Relaxed point defects in NbGeIr (F-43m)

Each is one defect in a periodic cell, named by the atoms that it adds and removes. Nearby atoms may have rearranged, and its site needn't be the most stable one. Unless it was free, the lattice is the bulk crystal's, which may come from another functional.

Ir in place of one Nb atom (Ge16Ir17Nb15, charge -4, atomic moments summing to 1.8 μB), loosely relaxed in r2SCAN:
48
Lattice="-5.9868 5.9868 -5.9868 5.9868 5.9868 -5.9868 -5.9868 -5.9868 -5.9868" pbc="T T T"
Nb -5.993 3.01 -14.954
Ir -4.496 4.505 -13.47
Ir -1.496 7.457 -13.467
Ge -9.099 0.015 -11.958
Nb -5.997 0.005 -11.969
Nb -8.988 2.98 -11.973
Ge -5.977 2.998 -11.964
Nb -2.975 3.006 -11.984
Ge -2.992 5.991 -11.96
Nb -2.969 8.989 -11.996
Ge -3.014 0.05 -11.925
Ge 0.038 8.958 -11.926
Ir -7.472 -1.483 -10.488
Ir -4.49 1.506 -10.469
Ir -1.482 4.493 -10.483
Ir 1.502 7.487 -10.47
Ir -1.569 -1.569 -10.356
Ir -10.381 1.584 -10.394
Ge 0.014 0.016 -9.101
Ge -8.998 -2.966 -8.997
Nb -5.993 -2.979 -8.966
Nb -8.988 0.004 -8.995
Ge -5.977 0.01 -8.972
Nb -2.976 -0.009 -8.968
Nb -6.027 3.013 -8.965
Ge -2.973 2.98 -8.994
Nb 0.006 2.983 -8.993
Ge 3.009 3.012 -8.96
Nb -2.98 5.978 -8.962
Ge 0.014 5.994 -8.975
Ge -3.014 -3.014 -8.95
Ir -7.55 -4.374 -7.554
Ir -4.498 -1.494 -7.469
Ir -1.484 1.493 -7.484
Ir -4.38 4.43 -7.547
Ir 1.479 4.493 -7.48
Ir -1.486 7.471 -7.471
Ir 5.043 5.059 -6.902
Ge -5.972 -3.116 -5.971
Nb -5.982 -0.016 -5.984
Ge -2.993 0.014 -5.982
Nb 0.005 0.004 -6.008
Nb -2.979 3.016 -5.998
Ge 0.012 2.997 -5.978
Ir -1.495 -1.491 -4.521
Ir 1.499 1.502 -4.492
Nb -2.968 -0.026 -2.987
Ge 0.037 0.049 -3.007

Ir in place of one Nb atom (Ge16Ir17Nb15, charge +3, atomic moments summing to 0.9 μB), loosely relaxed in r2SCAN:
48
Lattice="-5.9868 5.9868 -5.9868 5.9868 5.9868 -5.9868 -5.9868 -5.9868 -5.9868" pbc="T T T"
Ir -7.416 4.545 -16.473
Nb -5.97 3.016 -14.941
Ge -2.942 2.976 -14.912
Ir -7.456 1.511 -13.478
Ir -4.472 4.485 -13.454
Ir -1.543 7.472 -13.506
Ge -8.964 0.007 -11.965
Nb -9.009 2.956 -12.02
Ge -5.98 2.997 -11.955
Nb -2.963 3.015 -11.951
Ge 0.011 3.063 -11.955
Ge -3.002 6 -11.962
Nb -2.978 8.979 -12.019
Ge -3.134 0.036 -11.935
Ir -7.454 -1.504 -10.465
Ir 1.412 1.429 -10.544
Ir -4.484 1.515 -10.459
Ir -1.51 4.506 -10.465
Ge -5.935 6.001 -9.121
Nb -5.971 -2.968 -8.958
Ge -2.943 -2.94 -8.998
Nb -9.007 -0.044 -9.018
Ge -5.98 0.016 -8.975
Nb -2.963 0.023 -8.962
Ge 2.913 2.925 -9.047
Nb -6.049 2.991 -8.984
Nb -0.054 2.972 -9.003
Ge 0.016 5.992 -8.983
Ge 0.011 0.017 -8.912
Ge -3.02 3.033 -8.94
Nb -2.965 6.004 -8.948
Ir -4.471 -1.478 -7.49
Ir -1.51 1.508 -7.471
Ir -4.48 4.516 -7.457
Ir 1.479 4.458 -7.515
Ir -7.414 -4.494 -7.426
Ir 5.099 5.131 -6.848
Nb -5.991 -0.002 -5.991
Ge -3.001 0.01 -5.972
Nb -0.007 -0.005 -5.992
Ge -5.936 2.856 -5.971
Nb -2.964 3.027 -5.971
Ge 0.016 2.987 -5.978
Nb -0.013 5.983 -5.993
Ir -1.545 -1.533 -4.503
Ir -4.457 1.514 -4.459
Ir 1.527 1.527 -4.476
Nb -2.977 -0.048 -2.993

Ir in place of one Nb atom (Ge16Ir17Nb15, charge -5, atomic moments summing to 0.9 μB), loosely relaxed in r2SCAN:
48
Lattice="-5.9868 5.9868 -5.9868 5.9868 5.9868 -5.9868 -5.9868 -5.9868 -5.9868" pbc="T T T"
Ir -7.56 4.409 -16.304
Nb -5.992 3.003 -14.964
Ge -3.022 3.026 -14.993
Ir -4.502 4.506 -13.472
Ge -9.103 0.007 -11.965
Nb -5.994 0.003 -11.972
Ge 0.009 2.874 -11.956
Nb -8.989 2.978 -11.975
Ge -5.98 2.998 -11.971
Nb -2.981 3.01 -11.985
Ge -2.99 5.99 -11.967
Nb -2.948 9.001 -11.995
Ge -3.015 0.075 -11.914
Ir -4.502 1.509 -10.463
Ir -1.479 4.492 -10.482
Ir -4.489 7.483 -10.483
Ir -10.381 1.58 -10.397
Ge 0.012 0.019 -9.093
Nb -5.988 -2.994 -8.976
Nb -8.988 0.001 -8.997
Ge -5.98 -0.001 -8.973
Nb -2.982 -0.01 -8.965
Nb -6.019 3.003 -8.976
Ge -2.963 2.972 -9
Nb 0.009 2.985 -8.991
Ge 3.013 3.014 -8.958
Ge -5.95 5.993 -8.953
Nb -2.988 5.982 -8.972
Ge 0.015 5.994 -8.974
Ge -3.022 -3.021 -8.947
Ir -7.558 -4.337 -7.569
Ir -4.364 4.415 -7.563
Ir -4.504 -1.497 -7.466
Ir -7.48 1.465 -7.484
Ir -1.481 1.494 -7.483
Ir 1.48 4.494 -7.482
Ir -1.489 7.466 -7.47
Ir 5.028 5.098 -6.854
Nb -5.979 -0.01 -5.981
Ge -2.992 0.007 -5.982
Nb 0.008 0.007 -5.998
Ge -5.938 3.002 -5.985
Nb -2.985 3.007 -5.995
Ge 0.017 2.996 -5.98
Ir -1.493 -1.494 -4.524
Ir -4.487 1.496 -4.488
Ir -1.488 4.503 -4.508
Nb -2.952 -0.021 -2.981

Ge in place of one Nb atom (Ge17Ir16Nb15, charge +3), loosely relaxed in r2SCAN:
48
Lattice="-5.9868 5.9868 -5.9868 5.9868 5.9868 -5.9868 -5.9868 -5.9868 -5.9868" pbc="T T T"
Ir -4.493 4.46 -13.491
Ir -1.529 7.482 -13.5
Ir -1.484 1.413 -13.384
Ge -8.921 0.013 -11.961
Nb -9.004 2.966 -12.007
Ge -6.012 2.978 -11.989
Nb -3.016 2.977 -11.955
Ge -0.007 3.049 -11.974
Nb -6.001 5.966 -11.982
Ge -3.009 5.986 -11.991
Ge -0.016 8.929 -11.979
Ir -1.482 -1.403 -10.567
Ir -10.54 1.419 -10.553
Ir -4.523 1.488 -10.485
Ir -1.528 4.481 -10.494
Nb -9.001 -0.033 -9.006
Ge -6.011 -0.019 -8.994
Nb -3.014 0.016 -8.997
Ge 2.945 2.945 -9.027
Nb -5.995 2.991 -8.982
Ge -3.014 2.99 -8.98
Nb -0.062 2.961 -9.012
Nb -3.001 5.979 -9.003
Ge -0.016 5.979 -8.996
Nb 2.98 5.957 -8.979
Ge 2.995 8.94 -8.956
Nb -0.012 8.997 -9.024
Ge -0.006 0 -8.922
Ir -4.492 -1.515 -7.511
Ir -1.527 1.48 -7.494
Ir 1.47 4.449 -7.523
Ir -4.479 4.488 -7.489
Ir -1.515 7.486 -7.522
Ge -5.937 5.84 -6.141
Nb -6.001 -0.005 -6.004
Ge -3.006 -0.02 -5.984
Nb -3.002 2.974 -5.999
Ge -0.018 2.974 -5.99
Nb 2.983 2.996 -6.012
Nb -0.035 5.972 -6.001
Ge 2.844 5.97 -6.006
Ir -1.529 -1.528 -4.493
Ir -4.486 1.489 -4.486
Ir 1.5 1.501 -4.499
Ir -1.516 4.451 -4.488
Ge -0.019 -0.005 -3.048
Nb -0.008 2.952 -2.976
Ge 3 3.023 -3.038

Ge in place of one Ir atom (Ge17Ir15Nb16, charge +1), loosely relaxed in r2SCAN:
48
Lattice="-5.9868 5.9868 -5.9868 5.9868 5.9868 -5.9868 -5.9868 -5.9868 -5.9868" pbc="T T T"
Nb -3.195 6.115 -15.009
Ge -2.998 3.007 -14.945
Ge -2.941 8.98 -14.867
Ir -4.482 4.479 -13.438
Ir -1.513 7.476 -13.438
Nb -11.958 0 -11.962
Ge -5.955 2.978 -11.954
Nb -3.006 2.965 -11.957
Ge -2.984 5.964 -11.953
Nb -0.006 5.99 -11.972
Nb -5.988 5.976 -11.938
Nb -2.999 8.972 -11.938
Ge -0.015 8.974 -11.947
Ir -7.53 -1.474 -10.475
Ir -1.51 -1.505 -10.456
Ir -4.495 1.488 -10.468
Ir -1.468 4.438 -10.473
Ir -4.499 7.468 -10.46
Ir 1.494 7.467 -10.457
Ir -7.475 4.483 -10.442
Ge -6.054 0.006 -8.975
Nb -3.005 0.01 -8.978
Nb 0.127 2.812 -9.01
Nb -5.975 2.974 -8.956
Ge -2.97 2.992 -8.953
Ge 0.012 5.925 -8.981
Ge -5.978 5.991 -8.952
Nb -2.977 5.952 -8.999
Nb 2.981 5.969 -8.967
Ge -3.005 8.964 -9.018
Nb 0.015 8.969 -8.981
Ge -0.055 -0.044 -8.878
Ir -4.516 -1.471 -7.525
Ir 1.481 4.441 -7.476
Ir -4.499 4.494 -7.457
Ir -1.467 7.456 -7.518
Ir 4.491 7.468 -7.475
Ir -1.521 1.487 -7.435
Nb -2.823 -2.811 -6.201
Ge -6.074 -2.903 -6.09
Ge -3.007 0.03 -5.962
Nb -3.016 2.979 -5.965
Ge -0.026 2.987 -5.968
Ge -2.918 5.926 -6.043
Nb 0.01 5.976 -5.985
Ge 2.99 5.963 -5.979
Ge -4.356 -4.266 -4.901
Nb -0.029 3.005 -3.022

Ge in place of one Ir atom (Ge17Ir15Nb16, charge -1), loosely relaxed in r2SCAN:
48
Lattice="-5.9868 5.9868 -5.9868 5.9868 5.9868 -5.9868 -5.9868 -5.9868 -5.9868" pbc="T T T"
Ge -3.004 3.049 -14.955
Nb -3.266 6.189 -15.01
Nb -5.986 2.975 -14.94
Ge -6.017 5.916 -14.901
Ir -1.509 1.512 -13.473
Ir -4.494 4.46 -13.419
Ir -1.519 7.486 -13.436
Nb -5.981 0.008 -11.954
Nb -2.996 2.98 -11.953
Nb -5.973 5.988 -11.953
Ge -2.98 5.962 -11.96
Ge -0.01 8.95 -11.951
Ge -3.002 0.003 -11.945
Ge -5.978 2.988 -11.944
Ge -10.477 1.488 -10.939
Ir -7.532 -1.461 -10.48
Ir -1.444 4.45 -10.48
Ir 1.496 7.482 -10.463
Ir -4.489 1.494 -10.447
Ir -1.528 10.441 -10.446
Nb -6.018 -2.967 -9.002
Ge -6.061 0.006 -8.963
Nb -2.989 0.008 -8.958
Nb 0.272 2.787 -9.028
Nb -5.989 2.983 -8.96
Ge -2.919 2.985 -8.964
Ge 0.012 5.932 -8.968
Nb -2.962 5.956 -9.004
Nb 2.994 6.003 -8.953
Ge -3.011 8.96 -8.971
Ge 3.024 3.065 -8.928
Ir -4.5 -1.476 -7.495
Ir -4.478 4.464 -7.498
Ir -1.483 7.464 -7.486
Ir -1.475 1.493 -7.448
Ir 1.504 4.514 -7.435
Ge -6.053 -2.923 -6.063
Nb -2.913 -2.874 -6.074
Nb -6.07 5.862 -6.083
Ge -2.921 5.91 -6.068
Nb -5.985 0.012 -5.985
Ge -2.982 0.03 -5.963
Nb -2.995 2.978 -5.984
Ge -0.012 3.019 -5.975
Nb 2.982 2.991 -5.967
Ir -1.461 -1.46 -4.46
Ir 1.498 1.497 -4.474
Ge 0.02 0.019 -2.987

Ge in place of one Ir atom (Ge17Ir15Nb16, charge -3), loosely relaxed in r2SCAN:
48
Lattice="-5.9868 5.9868 -5.9868 5.9868 5.9868 -5.9868 -5.9868 -5.9868 -5.9868" pbc="T T T"
Ge -2.996 3.069 -14.963
Ge -8.983 2.988 -14.884
Ir -4.524 4.533 -13.514
Nb -5.977 0.006 -11.961
Ge -2.967 0.014 -11.951
Ge -6.003 3.012 -11.989
Nb -3.027 3.02 -12.003
Ge -0.102 3.063 -12.041
Nb -5.985 5.984 -11.962
Ge -2.998 5.991 -12.047
Nb 0.004 5.993 -11.967
Nb -2.97 8.977 -11.964
Nb -9.045 2.694 -11.693
Ir -4.463 1.492 -10.474
Ge 0.991 1.5 -10.471
Ir -7.446 4.488 -10.467
Ir -1.512 4.511 -10.498
Ir -4.464 7.473 -10.472
Ir -1.511 10.452 -10.456
Nb -9.048 0.282 -9.277
Ge -6.006 -0.023 -8.953
Nb -5.98 2.978 -8.988
Ge -2.971 2.973 -8.991
Ge -5.976 5.977 -8.992
Nb -2.972 5.984 -8.983
Ge 0.019 6.004 -8.972
Nb 0.007 8.973 -8.987
Ge -0.102 -0.072 -8.901
Nb -3.026 -0.036 -8.946
Ge 2.999 3.033 -8.928
Nb -0.038 3.082 -8.882
Ir -7.445 1.501 -7.474
Ir -1.513 1.469 -7.456
Ir -4.472 4.433 -7.535
Ir -1.453 7.478 -7.497
Ir -4.524 -1.543 -7.438
Ir 1.522 4.541 -7.424
Nb -6.02 5.891 -6.075
Ge -2.999 -0.082 -5.972
Ge -5.975 2.972 -5.983
Nb -2.973 2.984 -5.982
Ge 0.019 2.989 -5.959
Ge -2.959 5.93 -6.035
Ir -4.465 1.495 -4.488
Ir -1.452 4.469 -4.491
Nb -2.971 -0.001 -2.991
Nb 0.008 2.978 -2.998
Ir -1.513 1.51 -1.518

Ge in place of one Ir atom (Ge17Ir15Nb16, charge +2, atomic moments summing to 0.8 μB), loosely relaxed in r2SCAN:
48
Lattice="-5.9868 5.9868 -5.9868 5.9868 5.9868 -5.9868 -5.9868 -5.9868 -5.9868" pbc="T T T"
Nb -5.946 6.006 -17.854
Nb -3.148 6.027 -15.013
Ge -2.997 2.98 -14.943
Ge -6.052 5.916 -14.898
Ir -1.54 7.469 -13.483
Ir -1.482 1.48 -13.433
Ir -4.482 4.457 -13.447
Ge -5.951 2.975 -11.955
Nb -3.009 2.965 -11.952
Nb -5.985 5.98 -11.959
Ge -2.996 5.961 -11.962
Nb -0.019 5.998 -11.981
Nb -3.016 8.955 -11.961
Ge -0.026 8.967 -11.961
Ir -7.527 -1.489 -10.47
Ir -4.497 1.484 -10.471
Ir -1.479 4.445 -10.465
Ir -4.5 7.467 -10.471
Ir 1.488 7.466 -10.466
Ir -1.527 10.443 -10.474
Ir -7.456 4.51 -10.448
Ge -6.042 0.003 -8.985
Nb -3.014 -0.005 -8.984
Nb 0.042 2.882 -9.012
Nb -5.967 2.986 -8.961
Ge -2.996 2.99 -8.953
Ge 0.01 5.941 -8.99
Nb -2.995 5.963 -8.993
Nb 2.994 5.99 -8.964
Ge -3.01 8.959 -9.019
Nb 0.002 8.955 -8.982
Ge -8.901 3.045 -8.921
Ge -5.974 5.998 -8.933
Ir -4.519 -1.475 -7.515
Ir -1.528 1.486 -7.457
Ir 1.477 4.435 -7.505
Ir -1.473 7.449 -7.508
Ir -4.506 4.503 -7.435
Nb -2.798 -2.79 -6.195
Ge -6.057 -2.909 -6.079
Ge -3.009 0.038 -5.968
Nb -3.016 2.971 -5.968
Ge -0.027 2.979 -5.976
Ge -2.917 5.926 -6.041
Nb 0.018 5.964 -5.986
Ge 2.99 5.957 -5.986
Ge -4.278 -4.201 -4.771
Nb -0.021 2.993 -3.014

Ge in place of one Ir atom (Ge17Ir15Nb16, charge -2, atomic moments summing to 0.8 μB), loosely relaxed in r2SCAN:
48
Lattice="-5.9868 5.9868 -5.9868 5.9868 5.9868 -5.9868 -5.9868 -5.9868 -5.9868" pbc="T T T"
Ge -2.997 3.068 -14.964
Ge -8.984 2.985 -14.886
Ir -4.519 4.54 -13.519
Nb -5.969 0.005 -11.963
Ge -5.995 3.012 -11.993
Nb -3.035 3.022 -12.007
Ge -0.108 3.063 -12.042
Nb -5.984 5.987 -11.962
Ge -2.998 5.993 -12.045
Nb 0.006 5.991 -11.964
Nb -2.97 8.973 -11.96
Ge -2.977 0.014 -11.949
Nb -9.024 2.687 -11.691
Ir -4.469 1.492 -10.474
Ge 0.988 1.498 -10.471
Ir -7.446 4.479 -10.475
Ir -1.515 4.507 -10.496
Ir -4.472 7.474 -10.474
Ir -1.513 10.454 -10.459
Nb -9.029 0.292 -9.275
Nb -5.969 2.98 -8.986
Ge -2.98 2.971 -8.993
Ge -5.975 5.974 -8.995
Nb -2.972 5.988 -8.99
Ge 0.019 6.004 -8.971
Nb 0.009 8.972 -8.991
Ge -0.108 -0.072 -8.902
Ge -5.998 -0.024 -8.949
Nb -3.032 -0.039 -8.944
Ge 3.023 3.04 -8.91
Nb -0.068 3.083 -8.874
Ir -7.443 1.494 -7.477
Ir -1.515 1.472 -7.456
Ir -4.467 4.442 -7.525
Ir -1.454 7.483 -7.495
Ir -4.519 -1.551 -7.433
Ir 1.523 4.535 -7.43
Nb -6.052 5.891 -6.082
Ge -2.999 -0.082 -5.971
Ge -5.974 2.97 -5.984
Nb -2.974 2.985 -5.976
Ge 0.017 2.993 -5.956
Ge -2.937 5.927 -6.047
Ir -4.468 1.494 -4.489
Ir -1.456 4.479 -4.483
Nb -2.973 0 -2.996
Nb 0.006 2.977 -3
Ir -1.514 1.506 -1.518

One interstitial Nb atom (Ge36Ir36Nb37, charge +5), relaxed in r2SCAN:
109
Lattice="0 -5.9868 11.9736 11.9736 0 5.9868 -5.9868 11.9736 0" pbc="T T T"
Ge -2.994 5.984 0.032
Ir 1.493 1.501 1.493
Ir -1.493 4.491 1.498
Ge 0 0.001 2.959
Nb 3.007 0.004 2.982
Nb -0.001 2.984 2.973
Ge 2.99 2.989 2.991
Nb -2.987 5.998 2.991
Ge -0.01 5.99 3.003
Nb 2.981 5.979 3.003
Ge -2.981 8.971 2.997
Nb 0.004 8.981 3.006
Ge 0 11.969 3.001
Ir 1.515 -1.511 4.472
Ir -1.497 1.502 4.51
Ir 4.486 1.501 4.493
Ir 1.501 4.497 4.487
Ir -1.491 7.484 4.503
Ir 4.486 7.483 4.489
Ir 1.497 10.478 4.493
Nb 0.091 -0.085 5.9
Ge 0.053 3.063 5.928
Ge 3.029 0.002 5.99
Nb 5.998 -0.004 5.987
Ge 8.984 -0.003 5.977
Nb 3.009 2.983 5.997
Ge 5.987 2.979 5.997
Nb 8.987 2.978 5.99
Ge -2.992 6.018 5.994
Nb 0.002 6.009 6.002
Ge 2.99 5.99 5.996
Nb 5.974 5.989 5.997
Nb -2.974 8.978 5.996
Ge 0.004 8.991 5.995
Nb 2.994 8.981 5.987
Ge 5.983 8.976 5.984
Ir 4.494 -1.485 7.491
Nb -1.497 1.492 7.482
Ir 1.475 1.496 7.486
Ir 7.494 1.495 7.486
Ir -1.495 4.475 7.491
Ir 4.486 4.484 7.481
Ir -4.488 7.488 7.49
Ir 1.497 7.492 7.487
Ir 7.488 7.489 7.479
Ir 4.491 10.481 7.481
Nb -0.005 -3.016 8.976
Ge 2.997 -2.985 8.976
Nb 5.996 -2.98 8.991
Ge 0.055 -0.062 9.048
Nb 3.014 0.005 8.977
Ge 5.994 0.009 8.982
Nb 8.993 0.002 8.96
Ge 3.019 2.992 8.987
Nb 5.984 2.988 8.972
Ge 8.983 2.994 8.95
Ge -3.054 3.059 9.041
Nb -2.982 6.01 8.982
Ge -0.003 6.029 8.983
Nb 3.001 6 8.979
Ge 5.979 5.995 8.971
Ge 3 8.983 8.978
Nb 5.987 8.973 8.967
Nb 0.085 3.081 9.071
Ir 1.501 -1.5 10.485
Ir 7.479 -1.501 10.476
Ir -1.498 1.498 10.459
Ir 4.489 1.495 10.481
Ir -4.495 4.5 10.483
Ir 1.513 4.515 10.5
Ir 7.465 4.512 10.46
Ir -1.5 7.495 10.477
Ir 4.491 7.489 10.479
Ge 8.92 -0.066 11.916
Nb 8.895 3.08 11.89
Ge -0.008 -2.998 11.967
Nb 2.987 -2.987 11.971
Ge 5.98 -2.991 11.983
Nb 8.983 -3.019 11.983
Nb -0.004 0.003 11.997
Ge 2.984 0.006 11.98
Nb 5.965 0.004 11.987
Nb -2.983 2.988 11.991
Ge -0.003 2.992 12.011
Nb 2.994 2.989 11.991
Ge 5.953 2.993 11.976
Nb -5.98 5.979 11.963
Ge -2.988 5.992 11.975
Nb -0.006 6.001 11.987
Ge 2.998 5.991 11.988
Nb 5.977 5.992 11.98
Ge 5.988 8.952 11.976
Ir 7.478 -4.487 13.476
Ir 4.484 -1.491 13.469
Ir 10.477 -1.477 13.472
Ir 1.49 1.493 13.475
Ir 7.501 1.5 13.471
Ir -1.501 4.49 13.47
Ir 4.49 4.485 13.476
Nb 5.972 -3.004 14.965
Ge 8.979 -3.028 14.966
Ge 5.949 -0.002 14.969
Ge 2.982 2.989 14.972
Nb 5.964 2.983 14.967
Nb 2.99 5.977 14.973
Ge 5.983 5.98 14.96
Nb 8.892 -0.085 15.055
Ir 10.482 -4.491 16.458
Ir 7.464 -1.513 16.482

One interstitial Ir atom (Ge36Ir37Nb36, charge +3), relaxed in r2SCAN:
109
Lattice="0 -5.9868 11.9736 11.9736 0 5.9868 -5.9868 11.9736 0" pbc="T T T"
Ge -2.99 5.988 0.002
Ir 1.49 1.499 1.508
Ir -1.498 4.491 1.495
Ge -0.005 0.002 2.987
Nb 3.007 -0.009 2.979
Nb 0.002 2.995 2.992
Ge 2.995 2.993 2.99
Nb -2.994 5.995 2.979
Ge 0 5.99 2.986
Ge -2.974 8.964 2.975
Nb 0.005 8.977 2.993
Ge 0.002 11.97 2.996
Ir 1.527 -1.529 4.457
Ir -1.498 1.499 4.544
Ir 4.479 1.489 4.494
Ir 1.513 4.509 4.47
Ir -1.491 7.472 4.494
Ir 4.496 7.49 4.483
Ir 1.497 10.478 4.49
Nb 0.08 -0.082 5.907
Ge 0.06 3.057 5.922
Ge 0 -2.998 5.993
Ge 2.997 0.001 5.989
Nb 5.988 -0.005 5.99
Ge 8.978 -0.001 5.986
Nb 11.962 0.011 5.998
Nb 2.989 2.991 5.982
Ge 5.967 2.972 6.004
Nb 8.974 2.979 5.999
Ge -2.992 5.995 5.99
Nb 0.007 5.986 5.984
Ge 2.993 5.993 5.983
Nb 5.97 5.981 5.994
Nb -2.979 8.967 5.982
Ge -0.001 8.982 5.985
Nb 2.995 8.979 5.988
Ge 5.979 8.984 5.987
Ir 4.48 -1.49 7.482
Ir -1.497 1.497 7.483
Ir 1.44 1.497 7.484
Ir 7.488 1.492 7.497
Ir -1.497 4.441 7.483
Ir 4.47 4.485 7.485
Ir -4.489 7.486 7.485
Ir 1.49 7.48 7.48
Ir 7.489 7.485 7.464
Ir 4.486 10.485 7.489
Nb 0.006 -2.997 8.985
Ge 2.995 -2.996 8.981
Ge 0.063 -0.066 9.045
Nb 2.995 -0.003 8.985
Ge 5.979 -0.002 8.977
Nb 8.978 -0.007 8.983
Ge 2.997 2.986 8.98
Nb 5.975 2.995 8.972
Ge 8.983 2.99 8.973
Ge -3.056 3.059 9.042
Nb -2.994 5.989 8.983
Ge -0.003 5.994 8.977
Nb 3.003 6.004 8.986
Ge 5.968 6.004 8.964
Nb -0.01 8.971 8.97
Ge 2.988 8.979 8.974
Nb 5.992 8.972 8.963
Nb 0.082 3.075 9.06
Ir -1.496 1.498 10.419
Ir 7.452 4.524 10.446
Ir 1.516 -1.514 10.497
Ir 7.464 -1.512 10.462
Ir 4.489 1.499 10.479
Ir -4.507 4.514 10.495
Ir 1.529 4.524 10.507
Ir -1.497 7.475 10.472
Ir 4.491 7.505 10.484
Ge 8.918 -0.065 11.912
Nb 8.902 3.075 11.896
Ge -0.001 -2.996 11.978
Nb 3.007 -3.007 11.987
Ge 5.982 -2.998 11.973
Nb 8.979 -2.99 11.978
Nb 0.004 -0.004 11.974
Ge 2.996 -0.001 11.977
Nb 5.987 -0.003 11.972
Nb -2.992 2.997 11.969
Ge -0.003 2.988 11.978
Nb 3.007 2.997 11.988
Ge 5.978 2.989 11.977
Ge -2.995 5.99 11.978
Nb 0.01 6 11.988
Ge 3.008 6.003 11.993
Nb 5.978 6 11.973
Ir 7.489 -4.476 13.479
Ir 4.499 -1.489 13.47
Ir 10.481 -1.442 13.475
Ir 1.491 1.5 13.46
Ir 7.536 1.499 13.469
Ir -1.487 4.487 13.457
Ir 4.503 4.487 13.476
Nb 5.973 -3.007 14.975
Ge 8.983 -3 14.968
Nb 8.899 -0.082 15.046
Nb 3.004 0.012 14.956
Ge 5.978 0.003 14.964
Ge 2.99 2.994 14.967
Nb 5.99 2.996 14.972
Nb 2.997 5.985 14.972
Ge 5.982 5.994 14.969
Ir 10.475 -4.478 16.461
Ir 7.45 -1.528 16.496

One interstitial Ge atom (Ge37Ir36Nb36, charge +4), relaxed in r2SCAN:
109
Lattice="0 -5.9868 11.9736 11.9736 0 5.9868 -5.9868 11.9736 0" pbc="T T T"
Nb -0.002 0.002 0.005
Ir 1.491 1.499 1.501
Ir -1.494 4.491 1.497
Ge 0.006 -0.008 2.981
Nb 3.006 -0.003 2.984
Nb -0.001 2.99 2.981
Ge 2.996 2.987 2.989
Nb -2.99 5.995 2.984
Ge -0.005 5.991 2.993
Ge -2.983 8.97 2.988
Nb 0.004 8.978 2.997
Ge 0.001 11.971 2.994
Ir 1.518 -1.515 4.471
Ir -1.498 1.499 4.521
Ir 4.483 1.495 4.495
Ir 1.513 4.51 4.47
Ir -1.492 7.476 4.497
Ir 4.492 7.488 4.483
Ir 1.496 10.478 4.489
Nb 0.064 -0.062 5.921
Ge 0.082 3.067 5.904
Ge 3.006 -0.008 5.981
Nb 5.992 -0.005 5.987
Ge 8.98 -0.002 5.979
Nb 3.004 2.988 5.987
Ge 5.979 2.981 5.995
Nb 8.981 2.979 5.995
Ge -3.004 5.999 5.979
Nb 0.002 5.995 5.99
Ge 2.995 5.993 5.989
Nb 5.976 5.985 5.994
Ge 8.975 5.977 5.999
Ge -5.978 8.97 5.981
Nb -2.979 8.972 5.987
Ge 0 8.985 5.986
Nb 2.994 8.98 5.986
Ge 5.979 8.976 5.987
Ir 4.485 -1.49 7.484
Ge -1.497 1.496 7.488
Ir 1.462 1.497 7.486
Ir 7.489 1.493 7.489
Ir -1.499 4.45 7.483
Ir 4.479 4.487 7.483
Ir -4.489 7.487 7.486
Ir 1.491 7.483 7.48
Ir 7.489 7.487 7.472
Ir 4.488 10.483 7.485
Nb 0.001 -3.004 8.98
Ge 2.996 -2.994 8.977
Nb 3.007 -0.001 8.981
Ge 5.984 0.003 8.976
Nb 8.982 -0.005 8.968
Ge 3.003 2.999 8.99
Nb 5.978 2.991 8.971
Ge 8.971 3 8.965
Nb 0.065 3.055 9.046
Nb -2.989 5.997 8.978
Ge 0.007 6.002 8.988
Nb 3.002 6.001 8.981
Ge 5.974 5.998 8.969
Nb -0.005 8.979 8.974
Ge 2.993 8.979 8.973
Nb 5.989 8.972 8.966
Ge 0.083 -0.079 9.065
Ge -3.077 3.069 9.064
Ir -1.495 1.499 10.443
Ir 1.516 -1.515 10.497
Ir 7.463 -1.516 10.459
Ir 4.489 1.495 10.478
Ir -4.51 4.514 10.491
Ir 1.516 4.514 10.497
Ir 7.462 4.513 10.454
Ir -1.499 7.48 10.473
Ir 4.491 7.499 10.483
Ge 8.895 -0.073 11.889
Nb 8.917 3.056 11.906
Ge -0.005 -2.998 11.973
Nb 3.002 -3 11.981
Ge 5.981 -2.998 11.977
Nb 8.983 -3.001 11.98
Nb 0.001 -0.001 11.988
Ge 2.992 0.002 11.979
Nb 5.975 -0.003 11.976
Nb -2.989 2.993 11.984
Ge 0.006 2.998 11.988
Nb 3 2.992 11.985
Ge 5.971 2.999 11.964
Ge -2.99 5.99 11.978
Nb 0.003 5.998 11.986
Ge 3.002 5.994 11.986
Nb 5.979 5.996 11.974
Ir 7.488 -4.48 13.476
Ir 4.496 -1.491 13.47
Ir 10.478 -1.448 13.472
Ir 1.492 1.497 13.467
Ir 7.518 1.499 13.468
Ir -1.493 4.487 13.464
Ir 4.497 4.488 13.472
Nb 5.976 -3.006 14.969
Ge 8.974 -3.007 14.976
Nb 8.917 -0.064 15.033
Nb 2.999 0.002 14.966
Ge 5.973 -0.008 14.975
Ge 2.987 2.993 14.968
Nb 5.976 2.99 14.965
Nb 2.994 5.982 14.971
Ge 5.981 5.989 14.962
Ir 10.479 -4.483 16.458
Ir 7.464 -1.515 16.485
